Relaxed structures from a DFT study of an adatom of Ge on free-standing monolayer 2H-WS2

They can include metastable forms and reference structures, such as a clean host or a free molecule. Learned potentials proposed many of the starting structures, and made any amorphous part.

A slab (GeS72W36, charge +2), relaxed in r2SCAN+rVV10:
109
Lattice="19.0199 0 0 -9.5099 16.4717 0 0 0 19" pbc="T T F"
S 7.925 4.575 7.148
S 11.095 4.575 7.147
S 9.51 7.321 7.148
S 0.001 1.814 7.25
S 3.169 1.828 7.192
S 6.337 1.831 7.165
S 9.51 1.831 7.151
S 12.684 1.832 7.164
S 15.852 1.829 7.191
S -1.587 4.558 7.188
S 1.588 4.558 7.188
S 4.755 4.571 7.165
S 14.265 4.571 7.164
S -3.17 7.315 7.158
S 0 7.306 7.166
S 3.171 7.315 7.158
S 6.341 7.32 7.151
S 12.679 7.32 7.151
S -4.759 10.068 7.158
S -1.587 10.064 7.155
S 1.588 10.064 7.155
S 4.76 10.067 7.158
S 7.929 10.068 7.165
S 11.092 10.068 7.165
S -6.356 12.817 7.189
S -3.182 12.818 7.167
S 0 12.814 7.155
S 3.183 12.818 7.166
S 6.356 12.817 7.189
S 9.51 12.813 7.192
S -4.768 15.567 7.189
S -1.589 15.559 7.158
S 1.589 15.559 7.158
S 4.769 15.567 7.188
S 7.94 15.564 7.25
S -7.939 15.564 7.25
W 6.348 0.005 8.734
W 9.51 0.003 8.718
W 12.672 0.005 8.733
W 7.93 2.749 8.717
W 11.091 2.749 8.717
W 4.769 2.752 8.744
W 14.252 2.753 8.743
W 0.001 5.486 8.745
W 3.179 5.494 8.733
W 6.346 5.492 8.717
W 9.51 5.49 8.711
W 12.674 5.492 8.717
W 15.841 5.494 8.733
W -1.586 8.234 8.721
W 1.587 8.234 8.721
W 4.758 8.234 8.718
W 7.927 8.229 8.717
W 11.094 8.229 8.717
W 14.262 8.234 8.718
W -3.172 10.98 8.721
W 0 10.981 8.716
W 3.172 10.98 8.721
W 6.341 10.971 8.734
W 9.51 10.965 8.744
W 12.679 10.971 8.734
W -4.759 13.728 8.746
W -1.585 13.728 8.721
W 1.585 13.728 8.721
W 4.759 13.728 8.745
W 0 0 8.819
W 3.19 0.027 8.776
W 15.831 0.027 8.775
W 1.62 2.748 8.775
W 17.402 2.748 8.775
W 7.939 13.695 8.776
W 11.081 13.695 8.776
S 6.363 1.837 10.296
S 9.51 1.833 10.281
S 12.658 1.837 10.295
S 3.214 1.855 10.341
S 15.807 1.855 10.34
S -1.602 4.604 10.313
S 1.603 4.603 10.313
S 4.773 4.591 10.295
S 7.932 4.579 10.279
S 11.089 4.579 10.279
S 14.247 4.591 10.295
S -3.175 7.33 10.287
S 0 7.33 10.29
S 3.175 7.33 10.287
S 6.343 7.318 10.281
S 9.51 7.313 10.279
S 12.677 7.318 10.281
S 7.92 10.042 10.296
S 11.1 10.042 10.296
S -4.749 10.056 10.288
S -1.583 10.066 10.282
S 1.584 10.066 10.282
S 4.75 10.056 10.288
S -6.324 12.781 10.313
S -3.161 12.806 10.291
S 0.001 12.809 10.282
S 3.162 12.806 10.29
S 6.324 12.782 10.313
S 9.51 12.761 10.341
S -4.721 15.557 10.313
S -1.574 15.556 10.288
S 1.575 15.556 10.287
S 4.722 15.557 10.313
S 0.001 1.92 10.361
S -7.847 15.511 10.362
S 7.847 15.511 10.361
Ge 0 0 11.853

A slab (GeS72W36, net moment 2 μB), relaxed in r2SCAN+rVV10:
109
Lattice="19.0199 0 0 -9.5099 16.4717 0 0 0 19" pbc="T T F"
S -0.002 1.837 6.78
S 3.173 1.837 6.78
S 6.341 1.83 6.789
S 9.511 1.83 6.79
S 12.68 1.83 6.79
S 15.85 1.83 6.789
S -1.585 4.577 6.789
S 1.586 4.575 6.791
S 4.756 4.577 6.789
S 7.926 4.575 6.789
S 11.095 4.575 6.79
S 14.265 4.575 6.79
S -3.169 7.32 6.791
S 0.001 7.321 6.792
S 3.17 7.321 6.792
S 6.34 7.321 6.791
S 9.51 7.32 6.789
S 12.681 7.32 6.789
S -4.753 10.064 6.789
S -1.584 10.065 6.792
S 1.586 10.066 6.793
S 4.755 10.066 6.792
S 7.924 10.064 6.789
S 11.095 10.065 6.789
S -6.334 12.806 6.78
S -3.169 12.811 6.791
S 0.001 12.81 6.792
S 3.17 12.81 6.792
S 6.34 12.811 6.791
S 9.505 12.805 6.78
S -7.924 15.556 6.797
S -4.747 15.554 6.78
S -1.582 15.556 6.789
S 1.586 15.556 6.791
S 4.753 15.556 6.79
S 7.918 15.554 6.78
W 3.19 0.011 8.339
W 19.001 0.011 8.339
W 1.585 2.739 8.35
W 9.508 10.981 8.35
W -4.759 13.729 8.35
W 7.93 13.729 8.35
W 11.095 13.704 8.339
W 9.511 0 8.353
W 12.68 0 8.353
W -1.583 2.746 8.35
W 4.754 2.747 8.35
W 7.926 2.745 8.352
W 11.095 2.745 8.353
W 14.265 2.745 8.352
W -3.17 5.49 8.353
W 0 5.49 8.353
W 3.171 5.49 8.353
W 6.341 5.49 8.353
W 9.51 5.49 8.352
W 12.68 5.49 8.352
W -4.755 8.235 8.353
W -1.584 8.235 8.354
W 1.586 8.235 8.355
W 4.755 8.236 8.354
W 7.926 8.235 8.353
W 11.095 8.235 8.351
W -6.337 10.981 8.35
W -3.17 10.98 8.353
W 0 10.981 8.355
W 3.171 10.981 8.355
W 6.341 10.98 8.353
W -1.584 13.727 8.353
W 1.586 13.726 8.355
W 4.755 13.727 8.353
W -3.169 16.469 8.35
W 6.34 16.469 8.35
S -0.001 1.827 9.915
S 3.172 1.827 9.915
S 6.34 1.83 9.913
S 9.51 1.83 9.915
S 12.681 1.83 9.916
S 15.851 1.83 9.913
S -1.585 4.574 9.915
S 1.586 4.571 9.914
S 4.756 4.575 9.915
S 7.926 4.575 9.915
S 11.095 4.575 9.915
S 14.265 4.575 9.915
S -3.17 7.32 9.916
S 0 7.319 9.917
S 3.171 7.319 9.917
S 6.341 7.32 9.916
S 9.511 7.32 9.915
S 12.68 7.32 9.915
S -4.755 10.065 9.915
S -1.585 10.066 9.917
S 1.586 10.066 9.917
S 4.756 10.066 9.917
S 7.926 10.066 9.915
S 11.095 10.066 9.913
S -6.342 12.811 9.915
S -3.173 12.813 9.914
S 0 12.811 9.917
S 3.171 12.811 9.917
S 6.344 12.813 9.914
S 9.513 12.811 9.915
S -7.925 15.556 9.898
S -4.756 15.559 9.915
S -1.585 15.557 9.916
S 1.585 15.557 9.916
S 4.756 15.557 9.916
S 7.927 15.559 9.915
Ge -7.934 15.56 12.22

A slab (GeS72W36, charge +1, net moment 1 μB), relaxed in r2SCAN+rVV10:
109
Lattice="19.0199 0 0 -9.5099 16.4717 0 0 0 19" pbc="T T F"
S 0 1.825 6.997
S 3.175 1.823 7.003
S 6.34 1.827 7
S 9.51 1.827 6.996
S 12.68 1.827 7
S 15.845 1.823 7.003
S -1.587 4.572 6.988
S 1.588 4.572 6.988
S 4.757 4.57 6.99
S 7.926 4.57 6.988
S 11.095 4.57 6.988
S 14.264 4.57 6.99
S -3.17 7.32 6.984
S 0 7.322 6.984
S 3.171 7.32 6.984
S 6.339 7.316 6.983
S 9.51 7.314 6.982
S 12.681 7.316 6.983
S -4.754 10.067 6.988
S -1.585 10.071 6.989
S 1.586 10.071 6.989
S 4.755 10.067 6.988
S 7.923 10.061 6.985
S 11.098 10.061 6.985
S -6.34 12.812 7.002
S -3.175 12.819 7.001
S 0 12.817 6.997
S 3.176 12.819 7.001
S 6.341 12.812 7.001
S 9.51 12.804 6.992
S -7.922 15.558 7.033
S -4.761 15.565 7.014
S -1.587 15.559 7.002
S 1.587 15.559 7.002
S 4.762 15.565 7.014
S 7.923 15.558 7.033
W -3.172 5.492 8.55
W 0 5.492 8.548
W 3.173 5.492 8.55
W 6.342 5.489 8.55
W 9.51 5.488 8.549
W 12.679 5.489 8.55
W -4.755 8.233 8.548
W -1.585 8.236 8.547
W 1.586 8.236 8.547
W 4.756 8.233 8.548
W 7.925 8.229 8.546
W 11.095 8.229 8.546
W 0 0.019 8.575
W 3.181 0.017 8.586
W 6.343 0.002 8.57
W 9.51 0.002 8.563
W 12.678 0.002 8.57
W 15.84 0.017 8.586
W -1.589 2.749 8.558
W 1.589 2.749 8.558
W 4.759 2.749 8.564
W 7.927 2.745 8.559
W 11.094 2.745 8.559
W 14.262 2.749 8.564
W -3.171 10.981 8.555
W 0 10.982 8.554
W 3.172 10.981 8.555
W 6.34 10.974 8.555
W 9.51 10.966 8.552
W 12.681 10.974 8.555
W -4.759 13.729 8.571
W -1.585 13.728 8.563
W 1.586 13.728 8.563
W 4.76 13.729 8.571
W 7.936 13.698 8.568
W 11.085 13.698 8.568
S 6.346 1.837 10.128
S 9.51 1.833 10.124
S 12.675 1.837 10.128
S 0 1.861 10.124
S 3.177 1.852 10.136
S 15.844 1.852 10.136
S -1.586 4.585 10.114
S 1.587 4.585 10.114
S 4.758 4.585 10.117
S 7.927 4.579 10.116
S 11.094 4.579 10.116
S 14.263 4.585 10.117
S -3.169 7.322 10.111
S 0 7.322 10.11
S 3.17 7.322 10.111
S 6.341 7.318 10.111
S 9.51 7.316 10.11
S 12.68 7.318 10.111
S -4.753 10.058 10.116
S -1.584 10.063 10.115
S 1.585 10.063 10.115
S 4.754 10.058 10.116
S 7.925 10.051 10.114
S 11.096 10.051 10.114
S -6.337 12.793 10.128
S -3.169 12.807 10.125
S 0 12.808 10.123
S 3.169 12.807 10.125
S 6.338 12.793 10.128
S 9.51 12.776 10.13
S -7.924 15.525 10.146
S 7.925 15.525 10.146
S -4.742 15.557 10.139
S -1.58 15.556 10.129
S 1.581 15.556 10.129
S 4.743 15.557 10.139
Ge 9.51 15.682 12.018

A slab (GeS72W36, charge +2), relaxed in HSE06:
109
Lattice="18.9535 0 0 -9.4768 16.4142 0 0 0 19" pbc="T T F"
S 9.476 1.825 7.148
S 7.897 4.56 7.145
S 11.056 4.56 7.146
S 6.318 7.295 7.148
S 9.476 7.295 7.145
S 12.635 7.295 7.148
S -0.001 1.807 7.242
S 3.157 1.823 7.185
S 6.315 1.825 7.16
S 12.638 1.825 7.16
S 15.795 1.823 7.185
S -1.583 4.543 7.182
S 1.582 4.544 7.182
S 4.738 4.557 7.16
S 14.215 4.557 7.16
S -3.16 7.292 7.155
S 0 7.283 7.162
S 3.159 7.292 7.155
S -4.742 10.033 7.154
S -1.582 10.03 7.152
S 1.581 10.03 7.152
S 4.741 10.033 7.155
S 7.899 10.033 7.16
S 11.053 10.033 7.16
S -6.334 12.773 7.182
S -3.171 12.773 7.162
S -0.001 12.769 7.153
S 3.169 12.774 7.162
S 6.332 12.773 7.182
S 9.476 12.768 7.185
S -7.913 15.511 7.242
S -4.752 15.513 7.182
S -1.583 15.505 7.155
S 1.582 15.505 7.155
S 4.751 15.513 7.182
S 7.912 15.511 7.242
W 6.325 0.005 8.724
W 9.476 0.003 8.711
W 12.628 0.005 8.724
W 4.751 2.743 8.733
W 7.901 2.739 8.71
W 11.052 2.739 8.71
W 14.202 2.743 8.733
W 0 5.467 8.735
W 3.166 5.476 8.724
W 6.322 5.473 8.71
W 9.476 5.472 8.704
W 12.63 5.473 8.71
W 15.786 5.476 8.724
W -1.581 8.206 8.714
W 1.58 8.206 8.714
W 4.74 8.206 8.711
W 7.898 8.202 8.71
W 11.055 8.202 8.71
W 14.212 8.206 8.711
W -3.161 10.942 8.714
W -0.001 10.943 8.71
W 3.16 10.942 8.714
W 6.317 10.934 8.724
W 9.476 10.928 8.733
W 12.635 10.934 8.724
W -4.743 13.681 8.735
W -1.58 13.68 8.714
W 1.579 13.68 8.714
W 4.742 13.681 8.735
W -0.001 0 8.809
W 3.177 0.027 8.764
W 15.775 0.027 8.764
W 1.611 2.739 8.763
W 17.341 2.739 8.764
W 7.91 13.65 8.763
W 11.042 13.649 8.763
S 3.202 1.849 10.323
S 6.339 1.831 10.281
S 9.476 1.827 10.27
S 12.614 1.831 10.282
S 15.751 1.849 10.323
S 0 1.914 10.347
S -1.597 4.588 10.298
S 1.596 4.588 10.298
S 4.754 4.575 10.281
S 7.903 4.563 10.268
S 11.05 4.563 10.268
S 14.198 4.575 10.282
S -3.164 7.304 10.275
S 0 7.304 10.278
S 3.163 7.304 10.275
S 6.32 7.294 10.269
S 9.476 7.289 10.268
S 12.632 7.294 10.269
S -4.734 10.023 10.275
S -1.579 10.032 10.271
S 1.578 10.032 10.271
S 4.732 10.023 10.275
S 7.892 10.009 10.281
S 11.061 10.01 10.281
S -6.302 12.738 10.298
S 6.301 12.738 10.298
S 9.476 12.717 10.323
S -3.152 12.763 10.278
S -0.001 12.765 10.271
S 3.151 12.763 10.278
S -7.821 15.458 10.346
S -4.706 15.503 10.298
S -1.57 15.502 10.275
S 1.569 15.502 10.275
S 4.706 15.503 10.298
S 7.819 15.458 10.346
Ge -0.002 0.001 11.855

A slab (GeS72W36, charge +1, net moment 1 μB), relaxed in HSE06:
109
Lattice="18.9535 0 0 -9.4768 16.4142 0 0 0 19" pbc="T T F"
S 0 1.82 6.985
S 3.164 1.816 6.991
S 6.318 1.821 6.986
S 9.477 1.822 6.981
S 12.636 1.821 6.986
S 15.79 1.816 6.99
S -1.582 4.557 6.974
S 1.582 4.557 6.974
S 4.74 4.555 6.975
S 7.898 4.554 6.973
S 11.056 4.554 6.973
S 14.214 4.555 6.975
S -3.159 7.295 6.969
S 0 7.296 6.969
S 3.159 7.295 6.969
S 6.317 7.292 6.969
S 9.477 7.29 6.968
S 12.637 7.292 6.969
S -4.737 10.032 6.974
S -1.58 10.036 6.973
S 1.58 10.036 6.973
S 4.738 10.032 6.974
S 7.896 10.027 6.972
S 11.058 10.027 6.972
S -6.318 12.769 6.988
S -3.164 12.774 6.986
S 0 12.772 6.981
S 3.164 12.775 6.986
S 6.318 12.769 6.988
S 9.477 12.761 6.979
S -7.895 15.505 7.02
S -4.746 15.511 7
S -1.582 15.505 6.987
S 1.582 15.505 6.987
S 4.746 15.511 7
S 7.895 15.505 7.02
W 9.477 0.002 8.544
W -1.583 2.74 8.541
W 1.584 2.74 8.541
W 4.742 2.74 8.545
W 7.899 2.736 8.539
W 11.055 2.736 8.539
W 14.212 2.74 8.545
W -3.161 5.473 8.531
W 0 5.473 8.529
W 3.161 5.473 8.531
W 6.32 5.471 8.531
W 9.477 5.469 8.53
W 12.634 5.471 8.531
W -4.738 8.205 8.528
W -1.58 8.208 8.528
W 1.58 8.208 8.528
W 4.739 8.205 8.528
W 7.897 8.201 8.527
W 11.057 8.201 8.527
W -3.16 10.943 8.535
W 0 10.944 8.534
W 3.16 10.943 8.535
W 6.317 10.936 8.536
W 9.477 10.929 8.534
W 12.637 10.936 8.536
W -1.579 13.68 8.543
W 1.58 13.68 8.543
W 0 0.018 8.558
W 3.169 0.016 8.57
W 6.321 0.002 8.551
W 12.633 0.002 8.551
W 15.785 0.016 8.57
W -4.742 13.681 8.552
W 4.742 13.681 8.552
W 7.907 13.653 8.55
W 11.047 13.653 8.55
S 3.166 1.847 10.113
S 6.324 1.831 10.104
S 9.477 1.827 10.1
S 12.63 1.831 10.104
S 15.788 1.848 10.113
S 0 1.855 10.102
S -1.581 4.571 10.091
S 1.581 4.571 10.091
S 4.741 4.57 10.094
S 7.899 4.563 10.092
S 11.055 4.563 10.092
S 14.213 4.57 10.094
S -3.158 7.297 10.087
S 0 7.298 10.086
S 3.159 7.297 10.087
S 6.318 7.294 10.087
S 9.477 7.292 10.087
S 12.636 7.294 10.087
S -4.736 10.024 10.092
S -1.579 10.028 10.09
S 1.579 10.028 10.09
S 4.737 10.024 10.092
S 7.896 10.016 10.091
S 11.058 10.016 10.091
S -6.314 12.749 10.104
S 6.315 12.749 10.104
S 9.477 12.734 10.107
S -3.157 12.762 10.101
S 0 12.763 10.098
S 3.157 12.762 10.101
S -7.899 15.473 10.122
S -4.724 15.502 10.116
S -1.574 15.502 10.105
S 1.575 15.502 10.105
S 4.725 15.502 10.116
S 7.899 15.474 10.123
Ge 9.478 15.63 12.032

A slab (GeS72W36, net moment 2 μB), relaxed in HSE06:
109
Lattice="18.9535 0 0 -9.4768 16.4142 0 0 0 19" pbc="T T F"
S -0.001 1.829 6.764
S 3.161 1.829 6.764
S 6.318 1.823 6.769
S 9.477 1.824 6.768
S 12.636 1.824 6.768
S 15.796 1.823 6.769
S -1.579 4.561 6.769
S 1.58 4.558 6.772
S 4.739 4.56 6.769
S 7.898 4.559 6.768
S 11.057 4.559 6.768
S 14.216 4.56 6.768
S -3.158 7.296 6.77
S 0 7.295 6.77
S 3.158 7.295 6.77
S 6.317 7.295 6.77
S 9.477 7.295 6.768
S 12.636 7.295 6.769
S -4.738 10.03 6.77
S -1.58 10.031 6.771
S 1.579 10.031 6.771
S 4.738 10.031 6.771
S 7.896 10.029 6.769
S 11.056 10.031 6.77
S -6.314 12.763 6.764
S -3.16 12.767 6.772
S 0 12.766 6.771
S 3.159 12.766 6.77
S 6.318 12.767 6.772
S 9.472 12.762 6.764
S -7.897 15.502 6.781
S -4.733 15.501 6.764
S -1.578 15.502 6.769
S 1.58 15.502 6.77
S 4.738 15.502 6.769
S 7.892 15.5 6.764
W 3.175 0.009 8.321
W 9.477 0 8.327
W 12.636 0 8.327
W 18.937 0.009 8.321
W -1.578 2.737 8.327
W 1.58 2.731 8.328
W 4.738 2.737 8.327
W 7.898 2.736 8.326
W 11.057 2.736 8.326
W 14.215 2.736 8.326
W -3.159 5.472 8.327
W 0 5.471 8.328
W 3.16 5.471 8.328
W 6.319 5.471 8.327
W 9.477 5.471 8.326
W 12.636 5.472 8.326
W -4.739 8.207 8.327
W -1.579 8.207 8.328
W 1.579 8.207 8.329
W 4.738 8.207 8.328
W 7.897 8.206 8.327
W 11.056 8.206 8.327
W -6.316 10.943 8.327
W -3.16 10.943 8.329
W 0 10.943 8.329
W 3.159 10.943 8.329
W 6.318 10.942 8.328
W 9.474 10.943 8.327
W -4.743 13.681 8.328
W -1.579 13.679 8.328
W 1.579 13.678 8.328
W 4.738 13.679 8.328
W 7.901 13.68 8.328
W 11.056 13.659 8.321
W -3.158 16.412 8.327
W 6.318 16.412 8.327
S -0.001 1.823 9.888
S 3.161 1.823 9.888
S 6.319 1.824 9.885
S 9.478 1.824 9.885
S 12.636 1.824 9.885
S 15.795 1.824 9.885
S -1.58 4.56 9.886
S 1.58 4.557 9.885
S 4.739 4.56 9.886
S 7.898 4.559 9.885
S 11.057 4.559 9.884
S 14.215 4.559 9.885
S -3.159 7.295 9.886
S 0 7.295 9.887
S 3.159 7.295 9.887
S 6.318 7.294 9.886
S 9.477 7.294 9.885
S 12.635 7.295 9.885
S -4.739 10.03 9.886
S -1.58 10.031 9.887
S 1.579 10.031 9.887
S 4.738 10.031 9.887
S 7.897 10.029 9.886
S 11.056 10.03 9.885
S -6.32 12.765 9.888
S -3.161 12.768 9.885
S 0 12.767 9.887
S 3.159 12.767 9.887
S 6.32 12.767 9.885
S 9.478 12.765 9.888
S -7.897 15.502 9.878
S -4.738 15.504 9.888
S -1.578 15.503 9.886
S 1.58 15.503 9.886
S 4.738 15.503 9.886
S 7.897 15.504 9.888
Ge -7.901 15.509 12.236

A slab (GeS72W36, charge -1, net moment 1 μB), relaxed in r2SCAN+rVV10:
109
Lattice="19.0199 0 0 -9.5099 16.4717 0 0 0 19" pbc="T T F"
S 0 1.838 6.783
S 3.173 1.837 6.784
S 6.343 1.831 6.792
S 9.512 1.831 6.791
S 12.681 1.83 6.791
S 15.852 1.831 6.791
S -1.584 4.577 6.792
S 1.588 4.575 6.794
S 4.757 4.578 6.793
S 7.927 4.575 6.791
S 11.098 4.576 6.791
S 14.267 4.577 6.791
S -3.166 7.322 6.792
S 0.002 7.323 6.793
S 3.172 7.321 6.793
S 6.342 7.321 6.793
S 9.512 7.322 6.791
S 12.682 7.321 6.791
S -4.752 10.066 6.792
S -1.583 10.066 6.793
S 1.588 10.067 6.795
S 4.756 10.067 6.794
S 7.925 10.065 6.792
S 11.098 10.066 6.791
S -6.333 12.806 6.783
S -3.168 12.812 6.793
S 0.002 12.812 6.793
S 3.171 12.811 6.793
S 6.344 12.813 6.794
S 9.507 12.807 6.784
S -7.921 15.557 6.806
S -4.747 15.556 6.784
S -1.582 15.556 6.793
S 1.587 15.557 6.792
S 4.755 15.557 6.792
S 7.92 15.555 6.784
W 3.195 0.014 8.344
W 19.001 0.014 8.342
W 11.098 13.7 8.342
W 6.341 -0.001 8.351
W 9.513 0.002 8.352
W 12.681 0.001 8.352
W 15.853 0 8.35
W -1.581 2.746 8.35
W 1.587 2.741 8.351
W 4.755 2.746 8.351
W 7.928 2.746 8.351
W 11.096 2.745 8.351
W 14.267 2.746 8.351
W -3.169 5.493 8.352
W 0.002 5.492 8.353
W 3.171 5.492 8.353
W 6.344 5.491 8.352
W 9.511 5.491 8.351
W 12.682 5.492 8.351
W -4.753 8.235 8.352
W -1.583 8.237 8.353
W 1.587 8.236 8.354
W 4.757 8.236 8.354
W 7.927 8.235 8.352
W 11.098 8.236 8.351
W -6.337 10.983 8.35
W -3.167 10.982 8.353
W 0.001 10.982 8.354
W 3.173 10.982 8.354
W 6.341 10.982 8.353
W 9.511 10.983 8.35
W -4.757 13.729 8.351
W -1.583 13.726 8.353
W 1.587 13.727 8.354
W 4.757 13.727 8.353
W 7.933 13.73 8.351
S 0 1.831 9.913
S 3.173 1.831 9.915
S 6.343 1.831 9.911
S 9.512 1.832 9.912
S 12.682 1.831 9.911
S 15.852 1.831 9.91
S -1.584 4.575 9.911
S 1.587 4.572 9.911
S 4.757 4.577 9.912
S 7.927 4.575 9.912
S 11.098 4.576 9.911
S 14.266 4.577 9.911
S -3.168 7.321 9.913
S 0.002 7.322 9.914
S 3.172 7.321 9.914
S 6.343 7.321 9.913
S 9.513 7.322 9.912
S 12.681 7.321 9.912
S -4.754 10.067 9.911
S -1.584 10.066 9.914
S 1.588 10.067 9.914
S 4.757 10.067 9.914
S 7.927 10.065 9.912
S 11.098 10.066 9.91
S -6.339 12.81 9.914
S -3.171 12.814 9.912
S 0.001 12.813 9.914
S 3.172 12.812 9.914
S 6.346 12.814 9.911
S 9.514 12.811 9.914
S -7.922 15.557 9.893
S -4.753 15.559 9.915
S -1.583 15.557 9.912
S 1.588 15.558 9.913
S 4.757 15.559 9.911
S 7.927 15.56 9.913
Ge -7.912 15.559 12.217

A slab (GeS72W36, charge -1, net moment 3 μB), relaxed in r2SCAN+rVV10:
109
Lattice="19.0199 0 0 -9.5099 16.4717 0 0 0 19" pbc="T T F"
S -0.001 1.837 6.785
S 3.173 1.838 6.786
S 6.34 1.831 6.794
S 9.511 1.83 6.793
S 12.681 1.831 6.793
S 15.85 1.831 6.794
S -1.585 4.579 6.794
S 1.585 4.576 6.796
S 4.756 4.578 6.794
S 7.926 4.577 6.793
S 11.095 4.576 6.793
S 14.266 4.575 6.793
S -3.17 7.322 6.795
S 0.001 7.321 6.795
S 3.171 7.322 6.796
S 6.339 7.322 6.794
S 9.51 7.321 6.794
S 12.681 7.321 6.793
S -4.753 10.064 6.794
S -1.584 10.067 6.796
S 1.585 10.067 6.797
S 4.755 10.066 6.796
S 7.924 10.066 6.794
S 11.094 10.066 6.794
S -6.334 12.807 6.786
S -3.17 12.812 6.796
S 0.001 12.811 6.796
S 3.171 12.812 6.796
S 6.34 12.812 6.796
S 9.505 12.806 6.786
S -7.926 15.557 6.809
S -4.747 15.555 6.786
S -1.582 15.557 6.794
S 1.585 15.557 6.795
S 4.754 15.556 6.794
S 7.919 15.556 6.786
W 3.192 0.013 8.344
W 18.997 0.014 8.345
W 11.095 13.7 8.345
W 6.341 -0.001 8.352
W 9.511 0.001 8.354
W 12.68 0.001 8.354
W 15.849 -0.002 8.353
W -1.583 2.747 8.353
W 1.585 2.741 8.353
W 4.754 2.748 8.352
W 7.926 2.746 8.353
W 11.096 2.746 8.353
W 14.265 2.746 8.353
W -3.171 5.491 8.354
W 0 5.492 8.355
W 3.171 5.492 8.355
W 6.341 5.492 8.354
W 9.51 5.491 8.353
W 12.681 5.491 8.353
W -4.755 8.235 8.354
W -1.584 8.236 8.356
W 1.585 8.236 8.356
W 4.756 8.236 8.356
W 7.925 8.235 8.354
W 11.096 8.236 8.353
W -6.338 10.983 8.353
W -3.169 10.982 8.355
W 0 10.982 8.356
W 3.171 10.982 8.356
W 6.34 10.981 8.355
W 9.508 10.982 8.353
W -4.758 13.729 8.353
W -1.584 13.727 8.355
W 1.586 13.727 8.356
W 4.755 13.727 8.355
W 7.93 13.73 8.353
S -0.001 1.831 9.916
S 3.173 1.831 9.915
S 6.34 1.831 9.912
S 9.511 1.831 9.914
S 12.681 1.832 9.914
S 15.85 1.831 9.913
S -1.585 4.577 9.914
S 1.585 4.573 9.913
S 4.757 4.576 9.914
S 7.926 4.576 9.914
S 11.095 4.576 9.913
S 14.265 4.575 9.914
S -3.171 7.321 9.915
S 0.001 7.32 9.916
S 3.171 7.321 9.916
S 6.34 7.321 9.915
S 9.511 7.32 9.914
S 12.68 7.321 9.914
S -4.755 10.065 9.914
S -1.585 10.067 9.916
S 1.585 10.067 9.916
S 4.756 10.066 9.916
S 7.926 10.066 9.914
S 11.094 10.066 9.913
S -6.34 12.811 9.916
S -3.173 12.814 9.913
S 0 12.812 9.916
S 3.171 12.813 9.916
S 6.342 12.813 9.913
S 9.512 12.809 9.916
S -7.926 15.557 9.893
S -4.753 15.558 9.915
S -1.583 15.558 9.914
S 1.585 15.558 9.915
S 4.755 15.557 9.914
S 7.925 15.559 9.916
Ge -7.906 15.564 12.215

A slab (GeS72W36, charge -2), relaxed in r2SCAN+rVV10:
109
Lattice="19.0199 0 0 -9.5099 16.4717 0 0 0 19" pbc="T T F"
S 0.003 1.839 6.806
S 3.163 1.825 6.84
S 6.34 1.829 6.84
S 9.51 1.829 6.841
S 12.687 1.825 6.842
S 15.845 1.84 6.806
S -1.586 4.566 6.847
S 1.583 4.576 6.838
S 4.755 4.575 6.84
S 7.925 4.575 6.842
S 11.095 4.575 6.841
S 14.266 4.576 6.84
S -3.169 7.321 6.844
S -0.002 7.321 6.843
S 3.17 7.321 6.846
S 6.339 7.321 6.84
S 9.511 7.321 6.841
S 12.679 7.32 6.847
S -4.754 10.067 6.844
S -1.585 10.066 6.847
S 1.584 10.067 6.844
S 4.753 10.067 6.839
S 7.925 10.074 6.841
S 11.096 10.067 6.84
S -6.349 12.815 6.848
S -3.17 12.809 6.844
S 0 12.809 6.845
S 3.178 12.816 6.848
S 6.332 12.803 6.804
S 9.516 12.803 6.805
S -7.915 15.554 6.806
S -4.755 15.554 6.839
S -1.585 15.556 6.847
S 1.585 15.554 6.84
S 4.744 15.554 6.806
S 7.925 15.556 6.839
W 0.032 0.017 8.369
W 6.335 0.001 8.405
W 9.514 0.001 8.406
W 15.817 0.018 8.368
W 1.567 2.742 8.396
W 4.756 2.745 8.401
W 7.925 2.743 8.404
W 11.094 2.745 8.403
W 14.283 2.741 8.398
W 17.434 2.704 8.391
W 0.003 5.491 8.404
W 3.169 5.485 8.404
W 6.338 5.491 8.404
W 9.511 5.491 8.404
W 12.68 5.485 8.405
W 15.847 5.491 8.404
W -4.752 8.237 8.408
W -1.585 8.233 8.409
W 1.582 8.237 8.407
W 4.759 8.239 8.404
W 7.925 8.234 8.402
W 11.091 8.239 8.405
W -3.172 10.982 8.409
W 0.002 10.982 8.409
W 3.171 10.978 8.405
W 6.334 10.999 8.397
W 9.516 10.999 8.397
W 12.679 10.978 8.405
W -4.754 13.728 8.405
W -1.585 13.722 8.409
W 1.583 13.728 8.405
W 4.792 13.746 8.392
W 7.923 13.688 8.367
W 11.059 13.746 8.392
W -6.352 16.458 8.397
W 3.182 16.457 8.398
S -0.003 1.803 9.973
S 3.16 1.824 9.958
S 6.337 1.83 9.967
S 9.511 1.83 9.968
S 12.69 1.824 9.96
S 15.853 1.803 9.974
S -1.585 4.55 9.955
S 1.581 4.568 9.966
S 4.754 4.573 9.967
S 7.924 4.575 9.968
S 11.095 4.573 9.968
S 14.269 4.568 9.968
S -3.169 7.318 9.972
S -0.001 7.318 9.972
S 3.172 7.319 9.965
S 6.341 7.322 9.967
S 9.508 7.322 9.968
S 12.677 7.319 9.966
S -4.757 10.068 9.973
S -1.585 10.065 9.972
S 1.587 10.068 9.972
S 4.76 10.073 9.967
S 7.925 10.077 9.959
S 11.09 10.073 9.968
S -6.363 12.823 9.956
S -3.173 12.811 9.973
S 0.003 12.811 9.973
S 3.192 12.823 9.956
S 6.362 12.829 9.975
S 9.487 12.829 9.974
S -7.95 15.567 9.974
S -4.764 15.556 9.967
S -1.585 15.559 9.966
S 1.593 15.556 9.968
S 4.781 15.567 9.975
S 7.924 15.555 10.025
Ge 7.916 15.548 12.196
